Relaxed surfaces of AgTi3Cu2 (P4/nmm)

Miller indices refer to the conventional cell with roughly a = 3.0 Å, c = 21.3 Å. A slab's termination, or an adsorbate's site, needn't be the most stable one. Unless it was free, the lattice is the bulk crystal's, which may come from another functional.

A (001) slab (4 Ag, 8 Cu and 12 Ti atoms, net moment 0.3 μB), relaxed in r2SCAN:
24
Lattice="2.9054 0 0 0 2.9054 0 0 0 56.1379" pbc="T T F"
Ag 0.726 0.726 7.416
Ti 2.179 2.179 9.438
Cu 0.726 0.726 11.13
Ti 2.179 2.179 12.826
Cu 0.726 0.726 14.559
Ti 2.179 2.179 16.25
Ti 0.726 0.726 18.156
Cu 2.179 2.179 19.859
Ti 0.726 0.726 21.587
Cu 2.179 2.179 23.28
Ti 0.726 0.726 24.969
Ag 2.179 2.179 27.035
Ag 0.726 0.726 29.103
Ti 2.179 2.179 31.169
Cu 0.726 0.726 32.858
Ti 2.179 2.179 34.551
Cu 0.726 0.726 36.279
Ti 2.179 2.179 37.982
Ti 0.726 0.726 39.888
Cu 2.179 2.179 41.579
Ti 0.726 0.726 43.312
Cu 2.179 2.179 45.008
Ti 0.726 0.726 46.7
Ag 2.179 2.179 48.722
